Relaxed structures from a DFT study of the reaction B-O + NH3 → B-NH2 + H-O of one molecule with one B-O bond in borosilicate glass with four B to 15 Si (modelled as Si30B8O72)

They can include metastable forms, forms that only their symmetry keeps from distorting, and reference structures, such as a clean host or a free molecule. Many lattices were held, and may come from another functional. Learned potentials proposed many of the starting structures, and made any amorphous part.

A cell of the film after the reaction (8 B, 3 H, 1 N, 72 O and 30 Si atoms), relaxed in r2SCAN+rVV10:
114
Lattice="11.3768 0.2237 0.1267 0.2234 11.6565 -0.1698 0.1243 -0.1699 11.7415" pbc="T T T"
O 6.71 11.668 -0.066
O 5.434 6.764 -0.001
O 10.694 2.798 0.189
O 10.199 5.358 0.55
Si 6.523 5.694 0.54
Si 9.347 6.724 0.507
O 5.575 2.418 0.694
Si 11.327 4.212 0.685
H 3.538 10.553 0.769
O 10.664 10.877 0.844
O 3.497 4.082 0.912
O 2.609 10.55 1.045
O 7.854 6.43 1.055
Si 6.41 1.133 1.246
O 10.006 7.829 1.48
Si 4.856 3.575 1.602
O 7.865 1.615 1.733
O 5.873 4.824 1.744
B 2.289 11.472 1.999
O 0.452 3.784 2.088
Si 10.926 11.115 2.419
O 5.59 0.493 2.502
O 1.028 11.486 2.521
O 2.945 0.783 2.579
O 4.511 2.854 3.008
Si 9.835 8.403 2.981
H 2.596 8.854 2.968
Si 8.672 1.774 3.128
O 9.578 3.11 3.107
Si 4.346 1.24 3.218
O 8.293 8.88 3.238
O 10.8 9.679 3.156
O 9.611 0.463 3.254
H 4.233 9.055 3.384
Si 11.06 3.575 3.572
N 3.267 9.152 3.661
O 10.209 7.25 4.04
O 0.403 2.145 4.231
O 6.883 6.92 4.304
O 7.626 1.97 4.364
Si 7.395 8.451 4.51
O 6.909 4.27 4.551
O 10.989 4.824 4.578
O 6.13 9.435 4.732
O 4.368 0.97 4.804
B 2.873 9.541 4.952
B 7.092 3.017 5.076
Si 10.239 6.114 5.181
Si 7.185 5.684 5.312
O 1.544 9.589 5.261
Si 0.657 1.419 5.649
B 3.386 1.567 5.551
O 2.2 0.93 5.71
O 8.764 5.669 5.676
O 8.312 8.467 5.848
O 3.786 9.889 5.927
O 11.176 0.287 5.997
O 3.556 2.848 6.009
Si 5.356 9.708 6.152
Si 0.51 10.267 6.276
O 6.729 2.832 6.387
O 11.062 6.646 6.459
O 10.648 9.475 6.501
O 6.298 5.909 6.653
O 0.35 2.5 6.812
O 5.95 11.04 6.851
Si 9.158 9.193 7.007
O 3.741 6.686 7.147
O 5.656 8.443 7.133
B 3.93 3.159 7.275
O 8.526 10.638 7.308
O 9.132 2.838 7.36
B 3.084 5.534 7.477
Si 5.33 6.899 7.498
Si 7.569 2.616 7.739
O 3.851 4.427 7.721
O 1.748 5.479 7.652
Si 0.204 5.886 7.767
O 1.098 10.467 7.768
Si 7.175 11.271 7.884
Si 10.591 3.192 7.976
O 4.372 2.159 8.105
O 7.257 1.159 8.337
O 10.73 4.777 8.277
O 9.094 8.273 8.341
O 7.144 3.676 8.892
O 2.369 0.711 8.955
O 11.377 7.252 9.031
O 5.502 6.649 9.091
Si 1.933 10.922 9.054
O 6.787 10.534 9.271
Si 3.659 1.558 9.421
O 10.775 2.377 9.352
O 3.126 9.882 9.357
Si 10.079 8.052 9.611
O 4.719 0.631 10.19
B 7.55 3.68 10.196
B 3.868 9.211 10.268
O 10.422 9.492 10.257
O 3.152 2.737 10.37
O 3.59 5.335 10.445
Si 4.596 6.599 10.439
O 0.977 11.001 10.355
O 3.633 7.895 10.475
Si 5.859 11.046 10.476
Si 9.929 2.064 10.694
O 8.503 2.813 10.655
O 9.383 7.126 10.739
O 9.682 0.47 10.789
O 6.973 4.569 11.031
O 4.893 9.831 10.968
Si 10.863 10.863 10.988
Si 2.924 4.08 11.207
O 1.338 4.29 11.409

A cell of the film with the gas or its products, at a minimum along the reaction's path (8 B, 3 H, 1 N, 72 O and 30 Si atoms), relaxed in r2SCAN+rVV10:
114
Lattice="11.5515 0.1572 -0.0974 0.1577 11.8172 0.1142 -0.0971 0.1138 11.9483" pbc="T T T"
O 3.37 4.614 0.048
B 3.602 5.956 0.196
H 7.45 6.454 0.154
Si 1.024 6.866 0.216
Si 0.229 3.841 0.284
O 7.336 10.228 0.309
B 1.537 10.513 0.346
Si 8.7 11.08 0.353
O 0.209 10.751 0.529
O 7.249 4.376 0.697
O 2.562 6.725 0.697
O 4.85 9.72 0.824
O 8.284 0.739 0.874
O 2.242 9.808 1.28
O 0.128 7.553 1.392
O 9.704 10.288 1.352
B 11.016 10.624 1.543
O 0.281 3.726 1.898
Si 3.706 10.083 1.885
Si 6.893 4.055 2.232
O 3.778 11.68 2.216
O 6.115 0.608 2.333
Si 7.655 1.1 2.326
O 5.287 4.006 2.443
O 7.635 2.677 2.642
O 9.752 6.62 2.773
Si 11.27 7.205 2.787
O 11.554 10.745 2.782
O 2.656 4.049 3.038
Si 4.702 0.532 3.104
O 7.526 5.243 3.107
Si 1.069 4.301 3.197
O 0.77 5.894 3.323
O 3.96 9.283 3.278
O 8.571 0.321 3.391
Si 4.125 3.557 3.486
O 4.15 1.95 3.588
Si 8.894 5.711 3.804
O 11.298 8.392 3.873
O 9.803 4.434 4.207
Si 11.211 9.976 4.169
O 5.039 11.362 4.488
O 0.505 3.612 4.564
Si 4.395 9.888 4.733
O 9.76 10.401 4.747
B 8.949 11.504 4.685
O 4.451 4.157 4.935
B 10.846 4.088 5.03
O 8.495 6.536 5.135
O 5.534 8.978 5.422
O 0.752 10.239 5.351
O 8.194 0.172 5.693
O 3.079 10.018 5.658
B 1.933 10.763 5.751
O 1.775 0.216 6.154
O 6.547 5.05 6.164
Si 5.271 4.102 6.32
O 10.676 4.069 6.381
Si 7.676 6.141 6.483
O 5.816 2.611 6.643
Si 6.239 8.856 6.879
O 4.222 0.558 7.063
O 6.967 7.441 7.071
O 7.423 9.926 7.11
Si 2.662 0.941 7.296
O 2.494 2.551 7.272
Si 8.039 11.398 7.279
O 4.252 4.537 7.49
O 1.67 5.043 7.467
O 8.723 5.522 7.547
Si 5.472 1.402 7.65
Si 10.247 4.996 7.635
O 11.191 6.32 7.733
O 6.77 0.503 7.871
B 1.006 6.152 7.901
O 5.038 9.026 7.942
Si 2.799 3.999 7.955
O 9.345 11.47 8.223
O 1.673 7.232 8.39
O 2.203 0.367 8.735
O 10.427 4.132 8.987
O 1.118 9.793 8.99
O 5.011 1.935 9.103
Si 4.789 8.469 9.439
Si 9.696 0.326 9.492
O 11.299 0.321 9.522
O 5.247 6.941 9.513
Si 1.712 8.379 9.519
O 9.253 1.867 9.649
O 2.725 3.919 9.554
Si 1.335 11.261 9.668
O 3.255 8.658 9.888
Si 9.557 3.375 10.119
O 8.133 4.113 10.265
O 5.741 9.372 10.403
O 5.664 4.853 10.518
H 7.755 6.607 10.496
Si 5.069 1.613 10.686
B 5.551 6.264 10.733
O 0.881 7.915 10.84
O 9.194 11.307 10.814
Si 2.793 3.49 11.101
O 2.013 11.052 11.133
O 5.366 11.87 11.131
Si 6.8 3.939 11.159
N 7.046 6.883 11.179
H 6.984 7.905 11.172
O 3.726 2.199 11.348
O 6.353 2.394 11.285
O 1.311 3.066 11.585
O 10.308 3.497 11.55
Si 5.745 10.393 11.644
O 0.281 5.524 11.806
O 4.675 6.652 11.825

A cell of the film after the reaction (8 B, 3 H, 1 N, 72 O and 30 Si atoms), relaxed in r2SCAN+rVV10:
114
Lattice="11.5515 0.1572 -0.0974 0.1577 11.8172 0.1142 -0.0971 0.1138 11.9483" pbc="T T T"
N 7.102 6.791 0.121
Si 0.927 6.884 0.115
Si 0.271 3.825 0.191
B 3.519 6.001 0.321
O 4.739 6.583 0.349
O 7.316 10.324 0.335
B 1.528 10.524 0.341
Si 8.674 11.18 0.404
H 7.094 7.654 0.645
O 0.218 10.818 0.551
O 2.441 6.778 0.662
O 4.841 9.76 0.82
O 7.643 3.865 0.88
O 8.261 0.807 1.007
O 11.554 7.745 1.16
O 2.215 9.752 1.24
O 9.702 10.347 1.342
B 11.007 10.688 1.551
O 0.408 3.688 1.803
Si 3.665 10.067 1.863
O 5.959 0.672 2.206
O 3.642 11.668 2.194
Si 7.526 1.007 2.441
O 5.378 3.92 2.353
Si 7.012 3.872 2.356
O 9.703 6.681 2.72
Si 11.229 7.24 2.672
O 11.521 10.808 2.804
Si 4.578 0.563 3.034
O 7.574 2.508 3.048
O 2.744 4.208 2.995
Si 1.132 4.354 3.098
O 7.556 5.154 3.146
O 0.745 5.928 3.15
O 3.945 9.292 3.269
Si 4.177 3.583 3.405
O 4.014 1.982 3.507
O 8.406 11.78 3.528
Si 8.9 5.757 3.775
O 11.348 8.402 3.778
O 9.883 4.546 4.2
Si 11.209 9.964 4.154
O 4.989 11.416 4.426
O 0.582 3.695 4.489
Si 4.375 9.934 4.711
B 8.841 11.309 4.717
O 4.614 4.138 4.849
O 9.747 10.284 4.763
B 10.941 4.186 4.991
O 8.443 6.614 5.073
O 5.532 9.057 5.421
O 0.735 10.225 5.353
O 3.066 10.06 5.645
B 1.903 10.777 5.755
O 8.353 11.865 5.858
O 1.715 0.225 6.177
Si 5.402 3.997 6.244
O 6.742 4.872 6.177
O 10.795 4.165 6.346
Si 7.706 6.131 6.434
O 5.844 2.473 6.558
Si 6.214 8.82 6.871
O 4.171 0.502 7.032
O 6.776 7.308 7.018
O 7.496 9.765 7.146
O 2.546 2.585 7.22
Si 2.636 0.965 7.285
Si 8.033 11.277 7.326
O 4.399 4.499 7.412
O 1.832 5.118 7.385
O 8.846 5.679 7.481
Si 5.453 1.304 7.601
Si 10.348 5.095 7.595
O 11.341 6.378 7.709
B 1.155 6.214 7.84
O 6.696 0.338 7.865
Si 2.914 4.029 7.883
O 5.043 9.045 7.956
O 1.818 7.306 8.31
O 9.315 11.41 8.288
O 2.172 0.47 8.752
H 5.6 6.475 8.805
O 10.466 4.224 8.946
O 1.202 9.843 8.944
O 4.997 1.911 9.027
O 11.283 0.302 9.533
Si 9.684 0.373 9.49
O 9.293 1.938 9.48
O 2.872 3.991 9.484
O 5.093 6.904 9.503
Si 1.76 8.417 9.48
Si 4.797 8.49 9.462
Si 1.343 11.301 9.666
Si 9.597 3.418 10.042
O 3.278 8.676 9.966
O 8.175 4.154 10.266
O 5.757 9.359 10.419
Si 5.101 1.62 10.617
O 0.837 7.908 10.721
O 9.154 11.5 10.877
Si 2.852 3.554 11.03
O 6.438 2.357 11.125
O 5.837 4.959 11.146
O 2.009 11.073 11.132
O 5.331 11.873 11.077
O 3.815 2.295 11.316
Si 6.989 3.858 11.321
O 1.356 3.1 11.427
O 10.365 3.437 11.472
Si 5.743 10.412 11.631
O 0.228 5.521 11.733
H 7.92 6.64 11.737
B 5.827 6.194 11.791
O 3.223 4.805 11.957

A cell of the film after the gas was taken out (8 B, 72 O and 30 Si atoms), relaxed in r2SCAN+rVV10:
110
Lattice="11.5515 0.1572 -0.0974 0.1577 11.8172 0.1142 -0.0971 0.1138 11.9483" pbc="T T T"
O 3.42 4.345 0.138
B 3.47 5.708 0.159
Si 0.143 3.862 0.309
Si 1.038 6.804 0.27
O 7.457 10.174 0.343
B 1.646 10.463 0.317
Si 8.792 11.065 0.349
O 0.324 10.726 0.509
O 6.921 4.66 0.602
O 8.301 0.743 0.792
O 2.518 6.433 0.831
O 4.978 9.625 0.888
O 2.356 9.752 1.243
O 0.165 7.51 1.441
O 9.817 10.376 1.402
B 11.145 10.659 1.543
O 0.236 3.817 1.923
Si 3.798 10.042 1.89
Si 6.794 4.189 2.141
Si 7.706 1.207 2.231
O 3.886 11.645 2.175
O 7.607 2.806 2.346
O 6.205 0.629 2.387
O 5.225 4.091 2.532
O 9.764 6.612 2.814
Si 11.267 7.215 2.845
O 0.172 10.611 2.865
Si 4.763 0.527 3.096
O 2.599 4.017 3.112
O 7.5 5.293 3.061
Si 1.022 4.319 3.256
O 3.989 9.266 3.304
O 8.693 0.597 3.351
O 0.756 5.916 3.444
O 4.16 1.937 3.545
Si 4.081 3.546 3.542
Si 8.857 5.707 3.802
O 11.254 8.452 3.874
Si 11.274 10.043 4.149
O 9.715 4.401 4.231
O 5.062 11.364 4.491
O 0.422 3.592 4.587
B 9.073 11.734 4.623
Si 4.448 9.878 4.744
O 9.844 10.6 4.656
O 4.365 4.071 5.029
B 10.76 4.059 5.055
O 8.444 6.521 5.133
O 5.61 8.981 5.408
O 0.82 10.217 5.359
O 8.363 0.39 5.664
O 3.146 9.984 5.695
B 2.005 10.743 5.747
O 1.867 0.214 6.103
O 6.335 5.275 6.201
O 10.598 4.029 6.408
Si 5.183 4.188 6.408
Si 7.623 6.191 6.493
O 5.868 2.779 6.817
Si 6.388 8.967 6.834
O 7.549 10.075 6.919
O 4.303 0.662 7.036
O 7.13 7.577 7.105
Si 8.157 11.531 7.206
Si 2.721 0.919 7.279
O 2.444 2.512 7.333
O 8.604 5.425 7.519
O 4.112 4.581 7.555
O 1.512 4.953 7.572
Si 5.541 1.47 7.7
Si 10.137 4.952 7.657
O 6.863 0.588 7.817
O 11.068 6.294 7.763
O 5.231 9.184 7.941
Si 2.693 3.958 8.021
B 0.877 6.094 7.971
O 9.427 11.527 8.203
O 1.587 7.148 8.457
O 2.291 0.242 8.681
O 10.306 4.118 9.027
O 1.101 9.727 9.025
O 5.077 1.856 9.195
O 5.36 6.975 9.359
Si 4.899 8.538 9.377
Si 9.775 0.309 9.506
O 11.385 0.327 9.514
Si 1.76 8.334 9.53
O 2.669 3.856 9.628
O 9.284 1.823 9.739
O 3.331 8.64 9.707
Si 1.391 11.206 9.651
Si 9.465 3.356 10.178
O 5.566 4.81 10.245
O 7.997 3.992 10.303
B 5.087 6.077 10.336
O 5.79 9.338 10.444
Si 5.021 1.533 10.776
O 9.306 11.237 10.811
O 1.074 7.904 10.942
Si 2.692 3.305 11.142
Si 6.635 4.006 11.143
O 2.112 10.99 11.096
O 3.549 1.953 11.297
O 5.475 11.821 11.25
O 4.313 6.507 11.397
O 6.116 2.506 11.472
O 1.186 3.014 11.627
O 10.197 3.55 11.615
Si 5.863 10.317 11.706
O 0.239 5.519 11.753

A cell of the film with the gas or its products, at a minimum along the reaction's path (8 B, 3 H, 1 N, 72 O and 30 Si atoms), relaxed in r2SCAN+rVV10:
114
Lattice="11.9836 0.0909 0.2505 0.0905 11.5842 0.0179 0.25 0.0179 11.8101" pbc="T T T"
Si 3.243 8.229 0.15
Si 1.051 10.336 0.084
Si 0.583 1.712 0.175
Si 10.089 10.279 0.231
O 10.315 5.813 0.286
O 10.964 1.829 0.475
O 6.824 7.794 0.511
O 1.167 0.258 0.601
O 8.826 2.751 0.604
O 2.275 9.445 0.609
O 11.571 9.895 0.862
O 1.22 2.835 1.127
Si 8.214 8.203 1.2
B 9.954 2.33 1.251
H 0.374 6.559 1.324
H 11.563 8.097 1.341
O 9.308 11.246 1.287
O 3.337 7.188 1.395
B 10.203 6.281 1.628
O 9.002 7.016 1.898
N 11.55 7.21 1.857
O 7.857 9.317 2.329
O 3.473 2.921 2.457
O 10.118 2.387 2.592
Si 1.86 3.022 2.587
O 10.351 5.229 2.601
Si 8.692 10.647 2.693
H 11.667 7.421 2.854
O 5.813 3.94 3.039
Si 3.53 7.425 2.99
O 1.455 4.527 3.065
O 3.318 8.992 3.294
O 7.613 0.068 3.424
O 5.399 1.337 3.388
Si 4.748 2.791 3.434
O 4.999 6.98 3.511
O 1.32 1.901 3.613
O 9.934 10.267 3.635
B 7 4.243 3.672
O 2.353 6.609 3.74
O 7.951 3.287 3.799
B 10.565 5.301 3.929
Si 9.512 2.913 3.994
B 2.038 5.313 4.024
O 0.321 11.105 3.981
O 5.379 10.429 4.1
Si 6.193 0.189 4.175
O 7.127 5.488 4.23
O 2.937 11.417 4.236
Si 1.402 0.524 4.442
Si 3.823 10.07 4.372
O 11.052 6.44 4.562
O 10.331 4.158 4.656
Si 5.88 6.404 4.75
Si 11.002 10.441 4.821
O 9.695 1.644 4.958
O 4.28 3.036 4.965
O 2.36 4.792 5.243
O 11.447 8.953 5.286
O 4.887 5.521 5.673
O 6.505 7.575 5.661
Si 10.726 7.553 5.694
O 9.132 7.792 5.72
O 6.443 0.489 5.76
Si 3.806 4.328 5.808
O 3.66 9.414 5.848
O 1.188 0.833 6.008
B 9.789 0.955 6.12
O 10.369 11.254 6.088
Si 7.765 8.197 6.462
O 7.595 9.802 6.471
Si 6.717 11.039 7.034
O 11.3 7.097 7.128
O 9.406 1.527 7.295
O 3.673 3.87 7.317
Si 3.845 9.857 7.399
Si 1.462 0.479 7.553
O 5.302 10.516 7.598
O 2.721 10.962 7.737
O 7.859 7.695 7.989
O 7.385 0.193 8.236
O 1.915 1.869 8.233
O 7.223 2.819 8.214
Si 8.245 1.557 8.409
O 1.5 7.22 8.361
O 3.723 8.578 8.37
O 12.173 11.539 8.459
Si 11.877 7.446 8.593
O 6.918 5.384 8.689
Si 3.715 4.356 8.842
O 3.74 5.963 8.877
O 11.5 8.986 8.961
Si 2.941 7.348 9.066
Si 6.629 3.904 9.27
Si 7.488 6.784 9.259
B 1.845 2.516 9.428
O 5.047 3.747 9.519
O 2.438 3.734 9.617
O 11.291 6.378 9.641
Si 11.863 10.433 9.585
O 8.901 1.73 9.887
O 6.324 7.556 10.089
O 9.927 4.149 10.239
O 8.76 6.529 10.214
O 1.218 10.24 10.274
O 1.181 1.923 10.44
Si 10.137 5.736 10.573
O 10.636 10.891 10.565
O 7.373 3.693 10.695
O 2.801 7.564 10.67
Si 8.869 3.061 10.834
B 6.152 8.036 11.351
O 4.996 8.731 11.633
O 9.462 8.944 11.918

A cell of the film after the reaction (8 B, 3 H, 1 N, 72 O and 30 Si atoms), relaxed in r2SCAN+rVV10:
114
Lattice="11.9836 0.0909 0.2505 0.0905 11.5842 0.0179 0.25 0.0179 11.8101" pbc="T T T"
Si 0.617 1.701 0.219
Si 10.11 10.299 0.249
Si 1.067 10.355 0.176
O 6.693 8.089 0.39
O 10.998 1.868 0.495
O 8.837 2.748 0.553
H 10.99 6.247 0.591
O 1.163 0.263 0.74
O 2.294 9.448 0.663
O 11.573 9.91 0.9
O 1.285 2.834 1.13
Si 8.085 8.305 1.132
B 9.966 2.376 1.229
O 3.594 7.266 1.281
O 9.305 11.282 1.274
O 8.596 6.925 1.769
H 11.08 8.269 1.765
N 10.999 7.348 2.175
O 7.861 9.363 2.339
B 9.795 6.614 2.352
O 3.506 3.033 2.509
O 10.103 2.497 2.572
Si 1.884 3.051 2.602
H 11.811 7.114 2.733
Si 8.693 10.703 2.686
Si 3.622 7.438 2.894
O 1.379 4.53 3.048
O 5.905 3.922 3.086
O 9.816 5.474 3.118
O 3.409 8.995 3.242
O 7.598 0.135 3.383
O 5.348 1.367 3.483
Si 4.767 2.853 3.497
O 2.353 6.637 3.492
O 5.03 6.937 3.529
O 1.396 1.911 3.635
O 9.936 10.327 3.622
B 7.049 4.225 3.791
B 2.019 5.384 3.906
O 0.363 11.134 3.933
Si 9.555 2.853 4.045
O 7.997 3.271 3.981
O 5.425 10.432 4.105
Si 6.202 0.212 4.188
O 2.975 11.387 4.247
B 10.531 5.254 4.255
Si 1.452 0.52 4.443
O 7.13 5.457 4.376
Si 3.871 10.047 4.357
O 10.486 3.991 4.761
Si 5.891 6.424 4.809
Si 11.065 10.428 4.756
O 9.75 1.512 4.908
O 11.233 6.26 4.872
O 4.297 3.158 5.017
O 2.377 4.955 5.146
O 11.539 8.926 5.131
O 6.557 7.627 5.648
O 9.201 7.813 5.565
Si 10.804 7.593 5.684
O 6.495 0.463 5.77
Si 3.757 4.456 5.813
O 4.878 5.623 5.786
O 3.704 9.35 5.814
O 1.232 0.799 6.017
B 9.853 0.857 6.097
O 10.465 11.17 6.085
Si 7.871 8.189 6.407
O 7.702 9.792 6.5
Si 6.762 10.998 7.031
O 11.257 7.344 7.191
O 9.453 1.438 7.26
O 3.442 4.014 7.3
Si 3.891 9.781 7.369
Si 1.521 0.421 7.556
O 5.354 10.43 7.562
O 2.77 10.889 7.71
O 8.064 7.593 7.893
O 7.338 2.831 8.131
O 7.383 0.183 8.239
O 2 1.784 8.275
O 1.545 7.153 8.298
O 3.761 8.501 8.337
Si 8.288 1.521 8.367
O 12.229 11.484 8.463
Si 11.934 7.467 8.628
O 6.965 5.388 8.692
Si 3.7 4.334 8.845
O 3.768 5.931 9.04
Si 2.947 7.317 9.076
Si 6.672 3.878 9.185
Si 7.594 6.785 9.203
O 11.624 8.953 9.187
O 5.087 3.665 9.313
B 1.915 2.423 9.477
O 11.332 6.292 9.538
O 2.508 3.638 9.689
Si 11.937 10.458 9.667
O 8.908 1.662 9.862
O 6.446 7.674 9.926
O 9.871 4.082 10.105
O 8.824 6.508 10.222
O 1.281 10.361 10.363
O 1.233 1.827 10.477
Si 10.189 5.636 10.46
O 7.342 3.615 10.64
O 10.669 10.92 10.592
O 2.688 7.62 10.651
Si 8.847 3.007 10.781
B 6.115 8.208 11.131
O 4.906 8.841 11.285
Si 3.5 8.302 11.875
O 10.735 5.549 11.968
O 9.477 8.957 11.953

A cell of the film with the gas or its products, at a minimum along the reaction's path (8 B, 3 H, 1 N, 72 O and 30 Si atoms), relaxed in r2SCAN+rVV10:
114
Lattice="11.9836 0.0909 0.2505 0.0905 11.5842 0.0179 0.25 0.0179 11.8101" pbc="T T T"
Si 0.784 1.543 0.228
Si 3.183 8.109 0.207
Si 0.976 10.135 0.237
O 9.004 2.649 0.317
Si 10.082 10.091 0.343
O 6.668 7.916 0.601
O 2.223 9.282 0.749
O 1.06 0.056 0.787
B 10.191 2.438 0.957
O 11.521 9.639 0.974
Si 8.121 8.084 1.239
O 1.33 2.641 1.254
O 3.402 7.062 1.429
O 9.336 11.071 1.407
B 9.915 6.073 1.467
O 8.692 6.652 1.708
O 10.414 2.805 2.245
O 10.78 5.842 2.471
O 8.036 9.066 2.522
O 3.472 2.947 2.647
Si 1.86 2.932 2.733
Si 8.716 10.511 2.819
Si 3.568 7.266 3.029
O 5.853 3.865 3.064
O 1.362 4.403 3.211
O 8.155 3.495 3.333
O 5.352 1.246 3.358
O 3.273 8.8 3.413
O 7.607 11.513 3.371
Si 4.802 2.733 3.522
O 5.068 6.886 3.511
B 7.071 4.266 3.558
Si 9.704 3.178 3.657
O 1.345 1.839 3.808
B 10.79 5.697 3.825
O 2.491 6.384 3.832
O 9.869 10.318 3.896
Si 6.122 0.066 4.124
B 2.076 5.135 4.128
O 5.342 10.282 4.058
O 0.307 11.054 4.057
O 2.945 11.292 4.139
O 7.146 5.424 4.284
O 10.403 4.493 4.364
Si 3.798 9.944 4.4
Si 1.449 0.385 4.497
O 9.895 1.922 4.609
O 11.245 6.724 4.604
Si 5.892 6.333 4.791
O 4.467 2.941 5.093
Si 10.931 10.652 5.053
O 2.417 4.559 5.33
O 6.335 0.384 5.702
O 4.887 5.479 5.727
O 6.489 7.533 5.682
O 9.117 7.676 5.721
O 11.276 9.212 5.737
Si 10.731 7.691 5.795
Si 3.901 4.214 5.907
O 3.615 9.456 5.94
B 9.999 1.55 5.989
O 10.346 0.152 6.119
O 1.368 0.594 6.101
H 12.12 2.446 6.197
Si 7.766 8.156 6.447
O 7.665 9.765 6.396
H 10.883 3.495 6.502
N 11.196 2.528 6.627
O 8.88 1.97 6.779
Si 6.757 10.978 6.969
O 11.263 7.071 7.19
O 3.801 3.771 7.431
Si 3.913 9.821 7.495
H 11.301 2.361 7.63
O 5.408 10.388 7.628
Si 1.542 0.365 7.682
O 7.823 7.702 7.993
O 2.856 10.947 7.986
O 7.436 0.205 8.105
Si 8.075 1.691 8.12
O 6.879 2.802 8.219
O 1.814 1.855 8.264
O 1.492 7.337 8.348
O 3.783 8.533 8.45
Si 11.872 7.486 8.619
O 12.231 11.481 8.6
O 6.851 5.394 8.726
O 3.638 5.943 8.839
Si 3.673 4.349 8.925
O 11.419 8.988 9.011
Si 2.911 7.347 9.105
Si 6.521 3.924 9.326
Si 7.45 6.797 9.262
O 8.967 1.837 9.492
B 1.963 2.404 9.506
O 2.367 3.705 9.631
O 11.352 6.4 9.682
Si 11.845 10.376 9.714
O 4.97 3.865 9.758
O 9.967 4.175 10.033
O 6.333 7.578 10.131
O 8.758 6.531 10.175
O 1.178 10.107 10.414
Si 10.132 5.73 10.47
O 1.734 1.637 10.595
Si 8.936 3.034 10.588
O 7.435 3.657 10.635
O 2.74 7.467 10.712
O 10.619 10.801 10.709
B 6.064 8.076 11.367
O 4.872 8.712 11.583
O 11.442 1.892 12.026
O 10.535 5.729 12.026
O 9.406 8.786 11.983

A cell of the film with the gas or its products, at a minimum along the reaction's path (8 B, 3 H, 1 N, 72 O and 30 Si atoms), relaxed in r2SCAN+rVV10:
114
Lattice="11.9836 0.0909 0.2505 0.0905 11.5842 0.0179 0.25 0.0179 11.8101" pbc="T T T"
Si 0.528 1.709 0.015
Si 3.207 8.161 0.166
O 9 2.71 0.454
O 6.932 8.116 0.516
O 2.319 9.469 0.493
O 10.995 1.448 0.724
O 11.674 10.048 0.827
O 1.216 2.653 1.131
Si 8.405 8.047 1.121
O 9.206 11.03 1.113
B 10.052 2.288 1.221
B 10.086 5.988 1.236
O 3.192 7.156 1.439
O 8.841 6.535 1.477
O 10.882 5.636 2.264
O 10.196 2.746 2.487
O 3.464 2.786 2.454
O 8.437 8.928 2.49
Si 1.85 2.885 2.577
Si 8.793 10.509 2.607
O 5.798 3.808 3.015
Si 3.38 7.361 3.031
O 1.463 4.386 3.083
O 7.544 11.327 3.159
O 5.386 1.197 3.323
Si 4.742 2.651 3.419
O 3.088 8.913 3.375
O 4.893 6.993 3.505
B 6.961 4.22 3.612
B 10.709 5.733 3.621
O 10.034 10.725 3.589
O 1.329 1.814 3.672
O 7.993 3.345 3.76
O 2.333 6.447 3.846
Si 9.601 3.241 3.888
O 5.275 10.252 4.021
Si 6.23 11.558 4.042
B 2.029 5.142 4.068
O 7.036 5.493 4.1
O 10.26 4.656 4.333
O 11.029 6.894 4.254
Si 3.733 9.952 4.417
O 0.349 11.117 4.417
O 2.943 11.361 4.4
Si 1.464 0.558 4.663
Si 5.786 6.355 4.696
O 10.018 2.121 4.96
O 4.312 2.886 4.965
Si 10.845 10.694 4.969
O 2.336 4.578 5.288
O 10.939 9.202 5.54
O 6.533 0.282 5.579
O 4.846 5.401 5.601
O 6.437 7.487 5.637
Si 10.646 7.628 5.644
Si 3.822 4.169 5.818
O 9.076 7.393 5.945
O 3.673 9.265 5.885
B 9.725 1.376 6.057
O 10.108 11.628 6.089
O 1.412 1.054 6.206
O 7.729 9.632 6.373
Si 7.696 8.02 6.493
O 11.577 7.039 6.831
Si 6.84 10.887 6.884
O 9.185 1.985 7.153
H 0.684 3.328 7.202
O 3.753 3.722 7.341
Si 3.945 9.766 7.404
O 5.443 10.367 7.5
Si 1.614 0.435 7.706
O 2.877 10.917 7.738
O 7.537 0.107 8.025
N 0.26 3.306 8.134
O 7.543 7.655 8.053
O 0.274 11.291 8.103
Si 8.126 1.577 8.313
O 6.916 2.662 8.311
H 11.404 2.812 8.344
O 1.528 7.195 8.377
Si 11.934 7.369 8.371
O 3.797 8.533 8.424
H 11.931 4.345 8.615
O 1.997 1.615 8.698
O 3.773 5.92 8.744
O 11.398 8.856 8.736
Si 3.627 4.31 8.847
O 6.862 5.245 8.772
Si 2.99 7.287 9.064
O 11.21 6.199 9.238
B 1.357 2.773 9.266
Si 7.353 6.683 9.311
Si 6.464 3.797 9.384
Si 11.851 10.248 9.432
O 2.235 3.888 9.484
O 4.893 3.74 9.691
O 8.877 1.682 9.756
O 9.804 4.114 10.036
O 8.745 6.533 10.134
O 1.187 9.892 10.104
Si 10.112 5.688 10.304
O 6.24 7.324 10.291
O 0.597 2.466 10.428
O 10.649 10.718 10.437
Si 8.846 2.986 10.732
O 7.32 3.552 10.747
O 2.87 7.439 10.669
B 6.151 8.032 11.453
Si 1.363 10.326 11.669
O 1.585 0.319 11.765
O 10.765 5.8 11.773
O 4.983 8.659 11.761
O 9.76 8.7 11.91
Si 10.446 10.18 11.961
